Relaxed structures from a DFT study of the Σ7 (41-50) twin boundary in WC-type WC

They can include metastable forms and reference structures, such as a clean host or a free molecule. Learned potentials proposed many of the starting structures, and made any amorphous part.

One form of the boundary (44 C and 44 W atoms), relaxed in r2SCAN:
88
Lattice="2.8357 0 0 0 13.3475 0 0 0 24.6043" pbc="T T T"
C 1.418 12.974 0.201
W 0 8.493 0.316
C 1.418 10.09 0.798
W 0 5.624 0.958
W 0 2.802 1.412
C 1.418 7.232 1.455
W 0 13.309 1.833
C 1.418 4.365 2.099
W 0 10.404 2.42
C 1.418 1.539 2.471
C 1.418 12.001 2.843
W 0 7.585 3.076
C 1.418 9.198 3.615
W 0 4.653 3.811
W 0 1.819 4.17
C 1.418 6.291 4.237
W 0 12.286 4.422
C 1.418 3.3 4.998
C 1.418 0.446 5.055
W 0 9.644 5.293
W 0 6.883 5.747
C 1.418 11.227 5.743
C 1.418 8.454 6.411
W 0 0.246 6.682
W 0 3.092 6.875
C 1.418 11.922 7.035
C 1.418 1.562 7.618
W 0 5.763 7.88
W 0 8.57 8.147
C 1.418 4.202 8.16
W 0 11.498 8.639
C 1.418 7.057 8.883
C 1.418 9.906 9.198
W 0 1.1 9.272
C 1.418 12.791 9.758
W 0 3.883 9.861
C 1.418 2.325 10.379
W 0 6.776 10.514
W 0 9.595 10.927
C 1.418 5.161 10.995
W 0 12.451 11.408
C 1.418 8.044 11.586
W 0 1.979 12.007
C 1.418 10.86 12.021
C 1.418 0.373 12.503
W 0 4.854 12.618
C 1.418 3.258 13.1
W 0 7.724 13.26
W 0 10.546 13.714
C 1.418 6.116 13.757
W 0 0.038 14.135
C 1.418 8.983 14.401
W 0 2.943 14.722
C 1.418 11.809 14.773
C 1.418 1.346 15.146
W 0 5.762 15.378
C 1.418 4.149 15.917
W 0 8.695 16.114
C 1.418 7.057 16.539
W 0 11.528 16.472
W 0 1.062 16.724
C 1.418 10.048 17.3
C 1.418 12.901 17.357
W 0 3.703 17.595
C 1.418 2.12 18.046
W 0 6.464 18.049
C 1.418 4.893 18.714
W 0 13.102 18.984
W 0 10.255 19.177
C 1.418 1.425 19.337
C 1.418 11.786 19.92
W 0 7.585 20.182
W 0 4.777 20.449
C 1.418 9.145 20.462
W 0 1.849 20.941
C 1.418 6.29 21.185
C 1.418 3.441 21.5
W 0 12.247 21.574
C 1.418 0.556 22.06
W 0 9.465 22.163
C 1.418 11.022 22.681
W 0 6.572 22.816
W 0 3.752 23.229
C 1.418 8.186 23.297
W 0 0.896 23.71
C 1.418 5.303 23.888
C 1.418 2.487 24.323
W 0 11.368 24.31

One form of the boundary (42 C and 42 W atoms), relaxed in r2SCAN:
84
Lattice="2.8357 0 0 0 13.3475 0 0 0 23.3875" pbc="T T T"
W 2.127 10.231 0.332
C 0.709 1.373 0.362
W 2.127 7.37 0.817
C 0.709 11.807 1.002
C 0.709 8.949 1.327
W 2.127 4.56 1.419
W 2.127 1.716 1.971
C 0.709 6.113 1.987
C 0.709 3.312 2.513
W 2.127 12.084 2.702
C 0.709 0.396 3.044
W 2.127 9.269 2.976
W 2.127 6.451 3.708
C 0.709 7.968 3.768
C 0.709 10.759 3.8
W 2.127 3.691 4.204
W 2.127 0.864 4.565
C 0.709 5.166 4.872
C 0.709 2.419 5.177
W 0.709 9.036 5.469
W 0.709 11.824 5.917
C 2.127 7.507 5.976
C 2.127 10.284 6.523
W 0.709 1.158 6.842
W 0.709 3.991 6.87
C 2.127 12.934 7.209
W 0.709 6.951 7.456
C 2.127 2.506 7.716
C 2.127 5.316 7.958
W 0.709 9.83 8.187
C 2.127 8.2 8.647
W 0.709 12.607 8.856
C 2.127 11.036 9.326
W 0.709 2.164 9.378
W 0.709 5.011 9.71
C 2.127 0.562 9.945
W 0.709 7.858 10.299
C 2.127 3.463 10.37
C 2.127 6.27 10.827
W 0.709 10.699 10.952
C 2.127 9.106 11.45
W 0.709 0.247 11.583
W 0.709 3.116 12.025
C 2.127 11.975 12.056
W 0.709 5.978 12.511
C 2.127 1.54 12.696
C 2.127 4.398 13.02
W 0.709 8.788 13.113
C 2.127 7.234 13.681
W 0.709 11.632 13.665
C 2.127 10.035 14.207
W 0.709 1.263 14.395
W 0.709 4.078 14.67
C 2.127 12.951 14.738
W 0.709 6.896 15.402
C 2.127 2.588 15.494
C 2.127 5.38 15.462
W 0.709 9.656 15.898
W 0.709 12.484 16.259
C 2.127 8.182 16.565
C 2.127 10.928 16.871
W 2.127 4.312 17.163
W 2.127 1.523 17.611
C 0.709 5.84 17.67
C 0.709 3.063 18.217
W 2.127 12.189 18.536
W 2.127 9.357 18.564
C 0.709 0.414 18.903
W 2.127 6.397 19.15
C 0.709 10.842 19.41
C 0.709 8.032 19.652
W 2.127 3.517 19.881
C 0.709 5.147 20.341
W 2.127 0.74 20.55
C 0.709 2.311 21.02
W 2.127 11.184 21.072
W 2.127 8.337 21.404
C 0.709 12.785 21.639
W 2.127 5.49 21.992
C 0.709 9.885 22.064
C 0.709 7.078 22.521
W 2.127 2.649 22.646
C 0.709 4.241 23.143
W 2.127 13.101 23.277

One form of the boundary (44 C and 44 W atoms), relaxed in r2SCAN:
88
Lattice="2.8357 0 0 0 13.3475 0 0 0 24.6735" pbc="T T T"
C 0.709 3.03 0.065
C 0.709 0.131 0.498
W 2.127 9.016 0.518
C 0.709 10.593 1.029
W 2.127 6.173 1.197
W 2.127 3.34 1.748
C 0.709 7.762 1.679
W 2.127 0.497 2.125
C 0.709 4.921 2.375
W 2.127 10.922 2.656
C 0.709 2.069 2.797
C 0.709 12.53 3.098
W 2.127 8.083 3.326
C 0.709 9.67 3.807
W 2.127 5.192 4.09
W 2.127 2.364 4.515
C 0.709 6.823 4.506
W 2.127 12.883 4.693
C 0.709 3.864 5.201
W 2.127 10.083 5.448
C 0.709 1.041 5.471
C 0.709 11.603 5.545
W 2.127 7.331 6.104
C 0.709 8.847 6.562
W 0.709 12.897 7.091
W 0.709 2.429 7.198
C 2.127 11.414 7.656
W 0.709 5.336 7.809
C 2.127 0.929 7.995
C 2.127 3.739 8.267
W 0.709 8.062 8.533
C 2.127 6.496 9.03
W 0.709 10.942 9.113
W 0.709 0.552 9.638
C 2.127 9.326 9.621
W 0.709 3.399 10.028
C 2.127 12.258 10.183
C 2.127 1.848 10.652
W 0.709 6.205 10.707
C 2.127 4.628 11.194
W 0.709 9.037 11.314
W 0.709 11.915 11.799
C 2.127 7.46 11.855
W 0.709 1.476 12.29
C 2.127 10.317 12.402
C 2.127 13.216 12.835
W 0.709 4.332 12.855
C 2.127 2.754 13.366
W 0.709 7.175 13.534
C 2.127 5.586 14.016
W 0.709 10.007 14.085
W 0.709 12.851 14.462
C 2.127 8.426 14.711
W 0.709 2.426 14.993
C 2.127 11.279 15.133
C 2.127 0.817 15.434
W 0.709 5.265 15.663
C 2.127 3.677 16.144
W 0.709 8.156 16.427
C 2.127 6.525 16.843
W 0.709 10.983 16.852
W 0.709 0.464 17.03
C 2.127 9.484 17.537
W 0.709 3.264 17.784
C 2.127 12.306 17.808
C 2.127 1.744 17.882
W 0.709 6.016 18.44
C 2.127 4.501 18.898
W 2.127 0.451 19.428
W 2.127 10.919 19.535
C 0.709 1.934 19.993
W 2.127 8.012 20.146
C 0.709 12.419 20.332
C 0.709 9.609 20.604
W 2.127 5.285 20.87
W 2.127 2.405 21.45
C 0.709 6.851 21.367
C 0.709 4.021 21.958
W 2.127 12.795 21.975
W 2.127 9.948 22.365
C 0.709 1.09 22.52
W 2.127 7.143 23.043
C 0.709 11.5 22.988
C 0.709 8.72 23.53
W 2.127 4.311 23.651
W 2.127 1.433 24.136
C 0.709 5.888 24.191
W 2.127 11.871 24.627

One form of the boundary (88 C and 88 W atoms), relaxed in r2SCAN:
176
Lattice="5.6714 0 0 0 13.3475 0 0 0 24.5988" pbc="T T T"
W 2.127 7.485 0.191
W 4.963 7.487 0.194
C 0.706 11.908 0.232
C 3.548 11.909 0.231
W 2.127 4.627 0.826
W 4.963 4.63 0.827
C 0.706 9.063 0.763
C 3.548 9.065 0.763
C 0.706 6.226 1.312
C 3.548 6.227 1.311
W 2.127 1.77 1.368
W 4.963 1.77 1.367
W 2.127 12.246 1.859
W 4.963 12.24 1.881
C 0.708 3.357 1.963
C 3.545 3.356 1.963
C 0.707 0.48 2.401
C 3.547 0.48 2.401
W 2.127 9.386 2.414
W 4.963 9.393 2.445
W 2.127 6.548 2.937
W 4.963 6.57 2.957
C 0.7 10.967 2.978
C 3.553 10.968 2.977
W 2.127 3.621 3.649
W 4.962 3.623 3.637
C 0.706 8.125 3.559
C 3.547 8.126 3.56
W 2.127 0.79 4.047
C 0.708 5.293 4.035
C 3.546 5.293 4.035
W 4.963 0.786 4.059
W 2.127 11.286 4.558
C 0.714 2.342 4.749
C 3.539 2.342 4.75
W 4.962 11.29 4.694
C 0.718 12.861 5.01
C 3.536 12.861 5.01
W 2.127 8.38 5.161
W 4.963 8.432 5.296
W 4.962 5.639 5.61
W 2.127 5.673 5.61
C 0.837 9.954 5.665
C 3.416 9.954 5.664
W 0.717 0.948 6.544
W 3.537 0.948 6.544
C 2.127 10.177 6.476
W 0.712 3.78 6.963
W 3.541 3.779 6.962
C 4.963 11.424 7.078
C 4.963 12.825 7.257
C 2.127 13.004 7.325
C 2.127 2.292 7.552
C 4.963 2.274 7.554
W 0.706 6.915 7.597
W 3.548 6.916 7.597
C 4.963 5.209 7.948
C 2.127 5.191 7.956
W 0.669 9.744 8.1
W 3.584 9.744 8.1
C 2.127 8.139 8.66
C 4.962 8.175 8.658
W 0.712 12.527 8.787
W 3.541 12.527 8.787
W 3.547 2.039 9.25
W 0.706 2.039 9.251
C 2.127 10.914 9.288
C 4.962 10.897 9.357
W 0.709 4.922 9.68
W 3.544 4.923 9.679
C 4.963 0.475 9.841
C 2.126 0.476 9.854
C 2.127 3.346 10.294
C 4.962 3.348 10.292
W 0.708 7.784 10.327
W 3.545 7.785 10.327
C 2.127 6.176 10.824
C 4.962 6.182 10.825
W 0.712 10.612 10.947
W 3.541 10.612 10.948
W 0.708 0.147 11.474
W 3.545 0.146 11.473
C 2.126 9.025 11.464
C 4.963 9.028 11.47
W 0.709 3.021 11.963
W 3.545 3.021 11.96
C 2.127 11.899 12.025
C 4.963 11.894 12.027
C 2.124 1.438 12.53
C 4.966 1.44 12.531
W 0.709 5.861 12.493
W 3.545 5.862 12.49
C 2.124 4.282 13.062
C 4.966 4.285 13.063
W 0.709 8.717 13.126
W 3.545 8.721 13.125
C 2.124 7.12 13.611
C 4.965 7.121 13.611
W 0.709 11.577 13.667
W 3.545 11.577 13.667
W 0.709 1.108 14.18
W 3.545 1.101 14.159
C 2.126 9.991 14.263
C 4.963 9.991 14.263
W 0.709 3.955 14.744
W 3.545 3.961 14.714
C 2.125 12.867 14.7
C 4.964 12.868 14.7
W 3.545 6.799 15.236
C 2.118 2.379 15.276
C 4.971 2.38 15.277
W 0.709 6.778 15.256
C 2.124 5.222 15.859
C 4.965 5.222 15.859
W 0.709 9.725 15.936
W 3.544 9.726 15.949
C 2.126 8.055 16.335
C 4.964 8.055 16.334
W 3.545 12.558 16.346
W 0.709 12.561 16.359
W 3.545 2.061 16.857
W 0.709 2.057 16.993
C 2.132 11.005 17.049
C 4.957 11.006 17.049
C 2.136 0.486 17.309
C 4.953 0.486 17.31
W 3.545 4.968 17.461
W 0.708 4.915 17.596
W 0.709 7.709 17.909
W 3.544 7.674 17.909
C 2.255 3.393 17.964
C 4.834 3.393 17.964
C 3.545 3.171 18.775
W 2.135 12.4 18.843
W 4.954 12.399 18.843
W 2.13 9.568 19.261
W 4.959 9.568 19.262
C 0.709 1.923 19.378
C 3.545 0.344 19.625
C 0.709 0.523 19.556
W 2.123 6.432 19.896
W 4.966 6.432 19.897
C 0.709 11.074 19.853
C 3.545 11.056 19.852
C 0.709 8.138 20.248
C 3.545 8.157 20.255
W 2.088 3.604 20.4
W 5.002 3.603 20.399
C 0.709 5.173 20.958
C 3.545 5.209 20.96
W 2.13 0.821 21.087
W 4.959 0.821 21.086
W 2.125 11.309 21.549
C 3.545 2.434 21.588
W 4.965 11.309 21.55
C 0.709 2.451 21.656
W 2.127 8.425 21.978
W 4.962 8.425 21.979
C 0.709 12.873 22.14
C 3.545 12.872 22.153
W 2.126 5.563 22.626
W 4.963 5.564 22.627
C 0.709 10 22.591
C 3.545 10.001 22.593
C 0.709 7.165 23.125
C 3.545 7.171 23.124
W 2.13 2.735 23.247
W 4.959 2.735 23.247
C 0.708 4.319 23.769
C 3.545 4.322 23.763
W 2.126 13.202 23.772
W 4.963 13.201 23.773
C 3.545 1.449 24.324
C 0.709 1.453 24.326
W 2.127 10.326 24.259
W 4.963 10.326 24.262

The cleaved cell (44 C and 44 W atoms, net moment 0.9 μB), relaxed in r2SCAN:
88
Lattice="2.8357 0 0 0 13.3475 0 0 0 37.6043" pbc="T T F"
W 0 0.081 6.744
W 0 2.974 7.262
C 1.418 12.06 7.254
C 1.418 1.428 7.706
W 0 5.837 7.844
C 1.418 4.252 8.287
W 0 8.614 8.409
W 0 11.515 8.786
C 1.418 7.076 8.912
W 0 1.057 9.365
C 1.418 9.925 9.385
W 0 3.919 9.943
C 1.418 12.79 9.903
C 1.418 2.322 10.467
W 0 6.765 10.563
C 1.418 5.177 11.071
W 0 9.609 11.077
W 0 12.452 11.546
C 1.418 8.034 11.679
W 0 1.99 12.098
C 1.418 10.87 12.163
C 1.418 0.384 12.615
W 0 4.865 12.705
C 1.418 3.273 13.192
W 0 7.723 13.351
C 1.418 6.12 13.848
W 0 10.554 13.844
W 0 0.053 14.251
C 1.418 8.986 14.506
W 0 2.955 14.819
C 1.418 11.823 14.896
C 1.418 1.36 15.258
W 0 5.77 15.473
C 1.418 4.159 16.015
W 0 8.703 16.215
C 1.418 7.065 16.634
W 0 11.54 16.592
W 0 1.077 16.839
C 1.418 10.06 17.413
C 1.418 12.916 17.474
W 0 3.718 17.699
W 0 6.481 18.146
C 1.418 2.136 18.159
C 1.418 4.912 18.81
W 0 13.114 19.101
W 0 10.278 19.294
C 1.418 1.435 19.449
C 1.418 11.804 20.045
W 0 7.614 20.277
W 0 4.798 20.54
C 1.418 9.17 20.575
W 0 1.855 21.052
C 1.418 6.316 21.27
C 1.418 3.453 21.585
W 0 12.26 21.704
C 1.418 0.562 22.184
W 0 9.49 22.282
C 1.418 11.042 22.821
W 0 6.603 22.894
W 0 3.76 23.299
C 1.418 8.216 23.405
W 0 0.889 23.841
C 1.418 5.319 23.933
C 1.418 2.484 24.396
W 0 11.383 24.464
W 0 8.527 25.039
C 1.418 12.974 24.973
W 0 5.65 25.584
C 1.418 10.12 25.569
W 0 2.797 26.066
C 1.418 7.245 26.129
W 0 13.295 26.627
C 1.418 4.376 26.652
C 1.418 1.528 27.161
W 0 10.434 27.217
C 1.418 12.026 27.736
W 0 7.56 27.773
W 0 4.665 28.33
C 1.418 9.166 28.309
W 0 1.833 28.844
C 1.418 6.283 28.878
C 1.418 3.387 29.192
W 0 12.353 29.406
C 1.418 0.544 29.73
W 0 9.529 29.972
C 1.418 11.042 30.302
W 0 6.76 30.461
C 1.418 8.146 30.86
